Relaxed structures from a DFT study of these cases:
- diethyl disulfide adsorbed on bare Mo(110)
- the reaction Et2S2 → C2H5S* + C2H5S* (Et2S2 = diethyl disulfide) on bare Mo(110)

They can include metastable forms and reference structures, such as a clean host or a free molecule. Learned potentials proposed many of the starting structures, and made any amorphous part.

A slab (C4H10Mo64S2), relaxed in r2SCAN+rVV10 with the first 32 atoms held:
80
Lattice="10.8912 0 0 -3.6304 10.2683 0 0 0 27.5" pbc="T T F"
Mo 0.908 1.284 6
Mo 3.63 1.284 6
Mo 6.353 1.284 6
Mo 9.076 1.284 6
Mo 0 3.851 6
Mo 2.723 3.851 6
Mo 5.446 3.851 6
Mo 8.168 3.851 6
Mo -0.908 6.418 6
Mo 1.815 6.418 6
Mo 4.538 6.418 6
Mo 7.261 6.418 6
Mo -1.815 8.985 6
Mo 0.908 8.985 6
Mo 3.63 8.985 6
Mo 6.353 8.985 6
Mo 0 0 8.223
Mo 2.723 0 8.223
Mo 5.446 0 8.223
Mo 8.168 0 8.223
Mo -0.908 2.567 8.223
Mo 1.815 2.567 8.223
Mo 4.538 2.567 8.223
Mo 7.261 2.567 8.223
Mo -1.815 5.134 8.223
Mo 0.908 5.134 8.223
Mo 3.63 5.134 8.223
Mo 6.353 5.134 8.223
Mo -2.723 7.701 8.223
Mo 0 7.701 8.223
Mo 2.723 7.701 8.223
Mo 5.446 7.701 8.223
Mo 3.611 1.273 10.43
Mo -0.001 3.849 10.449
Mo 2.72 3.821 10.432
Mo -0.906 6.419 10.449
Mo 7.265 6.448 10.432
Mo 6.373 8.994 10.431
Mo 0.904 1.282 10.458
Mo 6.34 1.285 10.454
Mo 9.075 1.286 10.451
Mo 5.441 3.85 10.467
Mo 8.165 3.859 10.458
Mo 1.819 6.409 10.458
Mo 4.542 6.418 10.468
Mo -1.811 8.986 10.458
Mo 0.909 8.982 10.45
Mo 3.644 8.983 10.455
Mo 2.721 0.003 12.584
Mo 8.162 0.004 12.574
Mo 7.324 2.514 12.644
Mo -0.903 2.57 12.592
Mo 1.826 2.563 12.588
Mo 4.512 2.593 12.64
Mo -1.807 5.138 12.582
Mo 0.9 5.129 12.582
Mo 3.571 5.146 12.636
Mo 6.412 5.122 12.631
Mo -0.006 7.696 12.593
Mo 5.472 7.672 12.642
Mo 8.159 7.703 12.588
Mo 2.657 7.753 12.642
Mo -3.629 10.263 12.584
Mo 1.821 10.264 12.575
S 5.956 3.487 14.383
S 4.022 6.787 14.387
H 7.096 1.224 15.945
H 2.761 9.025 15.917
H 5.349 1.255 16.211
C 6.281 3.201 16.181
C 3.673 7.093 16.178
H 4.51 9.08 16.166
H 7.239 3.686 16.373
H 2.737 6.567 16.373
C 6.295 1.723 16.494
C 3.59 8.574 16.466
H 5.489 3.736 16.708
H 4.486 6.604 16.719
H 3.436 8.74 17.535
H 6.453 1.566 17.564

A slab (C4H10Mo64S2), relaxed in r2SCAN+rVV10 with the first 32 atoms held:
80
Lattice="10.8912 0 0 -3.6304 10.2683 0 0 0 27.5" pbc="T T F"
Mo 0.908 1.284 6
Mo 3.63 1.284 6
Mo 6.353 1.284 6
Mo 9.076 1.284 6
Mo 0 3.851 6
Mo 2.723 3.851 6
Mo 5.446 3.851 6
Mo 8.168 3.851 6
Mo -0.908 6.418 6
Mo 1.815 6.418 6
Mo 4.538 6.418 6
Mo 7.261 6.418 6
Mo -1.815 8.985 6
Mo 0.908 8.985 6
Mo 3.63 8.985 6
Mo 6.353 8.985 6
Mo 0 0 8.223
Mo 2.723 0 8.223
Mo 5.446 0 8.223
Mo 8.168 0 8.223
Mo -0.908 2.567 8.223
Mo 1.815 2.567 8.223
Mo 4.538 2.567 8.223
Mo 7.261 2.567 8.223
Mo -1.815 5.134 8.223
Mo 0.908 5.134 8.223
Mo 3.63 5.134 8.223
Mo 6.353 5.134 8.223
Mo -2.723 7.701 8.223
Mo 0 7.701 8.223
Mo 2.723 7.701 8.223
Mo 5.446 7.701 8.223
Mo 3.629 1.282 10.449
Mo 6.354 1.285 10.449
Mo -0.003 3.829 10.431
Mo 2.695 3.837 10.431
Mo -1.812 8.985 10.449
Mo 3.657 8.997 10.434
Mo 6.357 9.007 10.429
Mo 0.908 1.279 10.458
Mo 9.076 1.287 10.458
Mo 5.438 3.851 10.458
Mo 8.165 3.851 10.452
Mo -0.902 6.406 10.454
Mo 1.816 6.414 10.468
Mo 4.537 6.422 10.466
Mo 7.255 6.428 10.455
Mo 0.917 8.984 10.459
Mo 2.726 0.006 12.592
Mo 5.445 0.01 12.582
Mo 10.888 -0.001 12.585
Mo -0.901 2.567 12.584
Mo 1.809 2.576 12.588
Mo 4.536 2.558 12.582
Mo 7.259 2.561 12.592
Mo 0.942 5.118 12.642
Mo 3.661 5.082 12.628
Mo 6.426 5.09 12.648
Mo 9.071 5.139 12.575
Mo -2.717 7.697 12.573
Mo -0.07 7.744 12.639
Mo 5.412 7.718 12.639
Mo 2.692 7.753 12.638
Mo 4.548 10.259 12.587
S 5.043 6.059 14.378
S 1.288 6.779 14.389
H -1.295 7.185 15.852
H 7.507 5.717 16.01
H -0.739 5.525 16.098
C 5.367 5.864 16.188
C 0.827 7.007 16.169
H 6.918 7.365 16.261
H 5.202 4.805 16.387
C -0.596 6.562 16.414
H 0.981 8.07 16.363
C 6.765 6.319 16.538
H 1.554 6.422 16.735
H 4.594 6.452 16.685
H -0.835 6.637 17.478
H 6.933 6.218 17.614

A slab (C4H10Mo64S2), relaxed in r2SCAN+rVV10 with the first 32 atoms held:
80
Lattice="10.8912 0 0 -3.6304 10.2683 0 0 0 27.5" pbc="T T F"
Mo 0.908 1.284 6
Mo 3.63 1.284 6
Mo 6.353 1.284 6
Mo 9.076 1.284 6
Mo 0 3.851 6
Mo 2.723 3.851 6
Mo 5.446 3.851 6
Mo 8.168 3.851 6
Mo -0.908 6.418 6
Mo 1.815 6.418 6
Mo 4.538 6.418 6
Mo 7.261 6.418 6
Mo -1.815 8.985 6
Mo 0.908 8.985 6
Mo 3.63 8.985 6
Mo 6.353 8.985 6
Mo 0 0 8.223
Mo 2.723 0 8.223
Mo 5.446 0 8.223
Mo 8.168 0 8.223
Mo -0.908 2.567 8.223
Mo 1.815 2.567 8.223
Mo 4.538 2.567 8.223
Mo 7.261 2.567 8.223
Mo -1.815 5.134 8.223
Mo 0.908 5.134 8.223
Mo 3.63 5.134 8.223
Mo 6.353 5.134 8.223
Mo -2.723 7.701 8.223
Mo 0 7.701 8.223
Mo 2.723 7.701 8.223
Mo 5.446 7.701 8.223
Mo 0.912 1.314 10.431
Mo 3.631 1.285 10.45
Mo 5.446 3.848 10.449
Mo 0.02 3.86 10.431
Mo -0.909 6.42 10.45
Mo 4.518 6.41 10.432
Mo 0.907 8.983 10.449
Mo 3.628 8.957 10.435
Mo 6.357 1.275 10.458
Mo 9.08 1.283 10.468
Mo 8.182 3.849 10.454
Mo 2.728 3.853 10.458
Mo 1.812 6.417 10.457
Mo 7.248 6.419 10.454
Mo -1.819 8.994 10.458
Mo 6.348 8.985 10.469
Mo 2.73 0.005 12.582
Mo 8.109 0.015 12.639
Mo -0.879 2.539 12.64
Mo 1.804 2.57 12.589
Mo 4.533 2.563 12.591
Mo 7.2 2.621 12.638
Mo 0.909 5.13 12.584
Mo 3.628 5.137 12.584
Mo 6.358 5.128 12.572
Mo 9.07 5.139 12.575
Mo -2.658 7.647 12.638
Mo 0.006 7.704 12.589
Mo 2.731 7.699 12.59
Mo 5.415 7.73 12.642
Mo -3.572 10.255 12.634
Mo 1.807 10.264 12.582
S 8.565 1.673 14.393
S 6.873 8.613 14.386
H 7.576 4.113 15.829
H -1.454 8.126 15.875
H 9.308 3.942 16.134
H -1.968 9.794 16.143
C 8.212 2.081 16.167
C 7.314 8.354 16.168
H 7.211 1.689 16.352
C 8.32 3.569 16.414
H 7.125 7.295 16.352
C -2.147 8.757 16.437
H 8.94 1.508 16.745
H 6.593 8.95 16.731
H 8.157 3.781 17.474
H -1.925 8.657 17.502

A slab (C4H10Mo64S2), relaxed in r2SCAN+rVV10 with the first 32 atoms held:
80
Lattice="10.8912 0 0 -3.6304 10.2683 0 0 0 27.5" pbc="T T F"
Mo 0.908 1.284 6
Mo 3.63 1.284 6
Mo 6.353 1.284 6
Mo 9.076 1.284 6
Mo 0 3.851 6
Mo 2.723 3.851 6
Mo 5.446 3.851 6
Mo 8.168 3.851 6
Mo -0.908 6.418 6
Mo 1.815 6.418 6
Mo 4.538 6.418 6
Mo 7.261 6.418 6
Mo -1.815 8.985 6
Mo 0.908 8.985 6
Mo 3.63 8.985 6
Mo 6.353 8.985 6
Mo 0 0 8.223
Mo 2.723 0 8.223
Mo 5.446 0 8.223
Mo 8.168 0 8.223
Mo -0.908 2.567 8.223
Mo 1.815 2.567 8.223
Mo 4.538 2.567 8.223
Mo 7.261 2.567 8.223
Mo -1.815 5.134 8.223
Mo 0.908 5.134 8.223
Mo 3.63 5.134 8.223
Mo 6.353 5.134 8.223
Mo -2.723 7.701 8.223
Mo 0 7.701 8.223
Mo 2.723 7.701 8.223
Mo 5.446 7.701 8.223
Mo 0.002 3.85 10.449
Mo 5.472 3.863 10.432
Mo 8.17 3.873 10.43
Mo 1.814 6.416 10.449
Mo 4.539 6.419 10.45
Mo -1.817 8.965 10.433
Mo 0.882 8.973 10.436
Mo 6.35 8.984 10.449
Mo 0.913 1.272 10.454
Mo 3.632 1.279 10.469
Mo 6.352 1.288 10.469
Mo 9.069 1.296 10.455
Mo 2.733 3.85 10.457
Mo -0.907 6.415 10.457
Mo 7.261 6.422 10.457
Mo 3.622 8.985 10.459
Mo 10.884 0.003 12.572
Mo -0.901 2.562 12.575
Mo 1.744 2.608 12.637
Mo 4.503 2.616 12.637
Mo 7.224 2.584 12.64
Mo 0.908 5.14 12.589
Mo 3.632 5.142 12.582
Mo 6.359 5.123 12.589
Mo 9.072 5.134 12.584
Mo -2.719 7.699 12.585
Mo -0.006 7.708 12.589
Mo 2.722 7.692 12.582
Mo 5.444 7.695 12.592
Mo 1.848 10.218 12.637
Mo 4.61 10.227 12.639
Mo -0.873 10.251 12.642
S 6.889 0.931 14.392
S 3.103 1.651 14.391
H 9.515 0.76 15.831
H 1.979 4.008 15.842
H 8.814 2.357 16.113
C 7.386 0.74 16.168
C 2.709 2.004 16.166
H 3.708 3.918 16.186
H 1.727 1.557 16.33
C 8.766 1.307 16.409
C 2.735 3.49 16.437
H 3.693 9.937 16.363
H 6.615 1.259 16.74
H 3.454 1.454 16.744
H 9.018 1.233 17.47
H 2.536 3.68 17.495

A slab (C4H10Mo64S2), relaxed in r2SCAN+rVV10 with the first 32 atoms held:
80
Lattice="10.8912 0 0 -3.6304 10.2683 0 0 0 27.5" pbc="T T F"
Mo 0.908 1.284 6
Mo 3.63 1.284 6
Mo 6.353 1.284 6
Mo 9.076 1.284 6
Mo 0 3.851 6
Mo 2.723 3.851 6
Mo 5.446 3.851 6
Mo 8.168 3.851 6
Mo -0.908 6.418 6
Mo 1.815 6.418 6
Mo 4.538 6.418 6
Mo 7.261 6.418 6
Mo -1.815 8.985 6
Mo 0.908 8.985 6
Mo 3.63 8.985 6
Mo 6.353 8.985 6
Mo 0 0 8.223
Mo 2.723 0 8.223
Mo 5.446 0 8.223
Mo 8.168 0 8.223
Mo -0.908 2.567 8.223
Mo 1.815 2.567 8.223
Mo 4.538 2.567 8.223
Mo 7.261 2.567 8.223
Mo -1.815 5.134 8.223
Mo 0.908 5.134 8.223
Mo 3.63 5.134 8.223
Mo 6.353 5.134 8.223
Mo -2.723 7.701 8.223
Mo 0 7.701 8.223
Mo 2.723 7.701 8.223
Mo 5.446 7.701 8.223
Mo 6.35 1.284 10.447
Mo 8.171 3.848 10.445
Mo 0 3.851 10.449
Mo 1.816 6.419 10.448
Mo 7.253 6.402 10.438
Mo 0.91 8.984 10.447
Mo 3.638 8.984 10.45
Mo 0.907 1.297 10.453
Mo 3.635 1.281 10.458
Mo 9.078 1.283 10.451
Mo 5.443 3.844 10.458
Mo 2.726 3.856 10.46
Mo -0.912 6.418 10.452
Mo 4.535 6.421 10.458
Mo -1.821 8.992 10.467
Mo 6.362 8.973 10.475
Mo 2.748 0.012 12.578
Mo 8.152 0.022 12.578
Mo -0.909 2.578 12.596
Mo 1.808 2.583 12.585
Mo 4.537 2.563 12.591
Mo 7.262 2.565 12.59
Mo -1.813 5.136 12.593
Mo 0.908 5.133 12.592
Mo 3.627 5.121 12.58
Mo 6.369 5.117 12.562
Mo -2.657 7.669 12.643
Mo 0.046 7.677 12.591
Mo 2.705 7.708 12.58
Mo 5.421 7.703 12.627
Mo 1.822 10.265 12.588
Mo 10.838 0.058 12.658
S -2.835 9.103 14.534
H 6.168 7.025 14.655
H 4.786 8.205 14.858
H 2.798 0.037 15.071
C 5.539 7.59 15.402
H -0.213 7.898 15.436
H 4.169 5.956 15.655
C -1.478 9.634 15.662
C -0.708 8.468 16.231
C 4.827 6.572 16.278
S 6.648 8.651 16.313
H -1.969 10.245 16.423
H 5.547 5.921 16.775
H -1.365 7.793 16.78
H 0.067 8.836 16.908
H 4.217 7.064 17.036

A slab (C4H10Mo64S2), relaxed in r2SCAN+rVV10 with the first 32 atoms held:
80
Lattice="10.8912 0 0 -3.6304 10.2683 0 0 0 27.5" pbc="T T F"
Mo 0.908 1.284 6
Mo 3.63 1.284 6
Mo 6.353 1.284 6
Mo 9.076 1.284 6
Mo 0 3.851 6
Mo 2.723 3.851 6
Mo 5.446 3.851 6
Mo 8.168 3.851 6
Mo -0.908 6.418 6
Mo 1.815 6.418 6
Mo 4.538 6.418 6
Mo 7.261 6.418 6
Mo -1.815 8.985 6
Mo 0.908 8.985 6
Mo 3.63 8.985 6
Mo 6.353 8.985 6
Mo 0 0 8.223
Mo 2.723 0 8.223
Mo 5.446 0 8.223
Mo 8.168 0 8.223
Mo -0.908 2.567 8.223
Mo 1.815 2.567 8.223
Mo 4.538 2.567 8.223
Mo 7.261 2.567 8.223
Mo -1.815 5.134 8.223
Mo 0.908 5.134 8.223
Mo 3.63 5.134 8.223
Mo 6.353 5.134 8.223
Mo -2.723 7.701 8.223
Mo 0 7.701 8.223
Mo 2.723 7.701 8.223
Mo 5.446 7.701 8.223
Mo 2.714 3.831 10.43
Mo -0.906 6.417 10.449
Mo 6.367 8.997 10.433
Mo 0.906 1.282 10.461
Mo 3.628 1.283 10.456
Mo 6.353 1.285 10.451
Mo 9.075 1.283 10.457
Mo 0 3.851 10.456
Mo 5.435 3.851 10.459
Mo 8.166 3.854 10.454
Mo 1.825 6.408 10.464
Mo 4.538 6.417 10.461
Mo 7.261 6.426 10.453
Mo -1.816 8.985 10.457
Mo 0.908 8.983 10.451
Mo 3.64 8.979 10.462
Mo 2.727 0.001 12.591
Mo 5.442 0.005 12.573
Mo 8.163 0.003 12.589
Mo -0.904 2.561 12.591
Mo 1.82 2.572 12.584
Mo 4.533 2.571 12.585
Mo 7.266 2.556 12.583
Mo -1.801 5.128 12.583
Mo 0.902 5.134 12.586
Mo 6.393 5.102 12.596
Mo -0.006 7.704 12.572
Mo 2.695 7.721 12.611
Mo 8.162 7.703 12.579
Mo 7.257 10.265 12.584
Mo 3.632 5.131 12.659
Mo 5.447 7.696 12.651
S 4.258 6.623 14.48
H 6.438 4.878 14.734
H 2.228 7.902 14.913
H 8.693 5.608 15.539
H 4.136 9.42 15.541
C 3.066 7.552 15.553
H 7.544 6.959 15.696
C 6.634 5.006 15.845
C 7.793 5.959 16.063
H 6.873 3.986 16.158
H 2.652 6.795 16.222
C 3.728 8.706 16.264
S 5.095 5.504 16.573
H 4.536 8.351 16.902
H 2.992 9.231 16.878
H 8.024 6.037 17.127

A slab (C4H10Mo64S2), relaxed in r2SCAN+rVV10 with the first 32 atoms held:
80
Lattice="10.8912 0 0 -3.6304 10.2683 0 0 0 27.5" pbc="T T F"
Mo 0.908 1.284 6
Mo 3.63 1.284 6
Mo 6.353 1.284 6
Mo 9.076 1.284 6
Mo 0 3.851 6
Mo 2.723 3.851 6
Mo 5.446 3.851 6
Mo 8.168 3.851 6
Mo -0.908 6.418 6
Mo 1.815 6.418 6
Mo 4.538 6.418 6
Mo 7.261 6.418 6
Mo -1.815 8.985 6
Mo 0.908 8.985 6
Mo 3.63 8.985 6
Mo 6.353 8.985 6
Mo 0 0 8.223
Mo 2.723 0 8.223
Mo 5.446 0 8.223
Mo 8.168 0 8.223
Mo -0.908 2.567 8.223
Mo 1.815 2.567 8.223
Mo 4.538 2.567 8.223
Mo 7.261 2.567 8.223
Mo -1.815 5.134 8.223
Mo 0.908 5.134 8.223
Mo 3.63 5.134 8.223
Mo 6.353 5.134 8.223
Mo -2.723 7.701 8.223
Mo 0 7.701 8.223
Mo 2.723 7.701 8.223
Mo 5.446 7.701 8.223
Mo 3.602 1.268 10.428
Mo 2.75 3.864 10.431
Mo 7.273 6.44 10.425
Mo 6.341 8.961 10.422
Mo 0.899 1.287 10.452
Mo 6.344 1.288 10.455
Mo 9.076 1.28 10.46
Mo 0.008 3.846 10.456
Mo 5.454 3.848 10.452
Mo 8.168 3.854 10.461
Mo -0.905 6.415 10.451
Mo 1.819 6.415 10.46
Mo 4.544 6.415 10.467
Mo -1.822 8.986 10.467
Mo 0.905 8.987 10.46
Mo 3.628 8.987 10.451
Mo 8.144 0.002 12.582
Mo 1.85 2.576 12.613
Mo 4.505 2.56 12.608
Mo -1.79 5.13 12.583
Mo 0.905 5.14 12.585
Mo 3.586 5.172 12.611
Mo 6.358 5.171 12.613
Mo -2.722 7.708 12.584
Mo -0.017 7.71 12.595
Mo 2.74 7.693 12.596
Mo 5.445 7.696 12.584
Mo -0.863 10.233 12.607
Mo 7.256 10.231 12.612
Mo 1.817 10.265 12.586
Mo 7.309 2.525 12.659
Mo 9.933 2.605 12.655
S 0.501 1.565 14.352
S 5.843 3.558 14.35
H 6.456 1.136 15.943
H 8.87 1.845 15.869
H 9.49 0.223 16.179
H 4.753 1.516 16.196
C 0.11 1.765 16.152
C 6.044 3.244 16.165
H 0.24 2.831 16.346
C 9.602 1.276 16.447
H 7.065 3.551 16.395
C 5.77 1.792 16.483
H 0.877 1.201 16.684
H 5.346 3.924 16.656
H 9.381 1.391 17.511
H 5.89 1.615 17.555
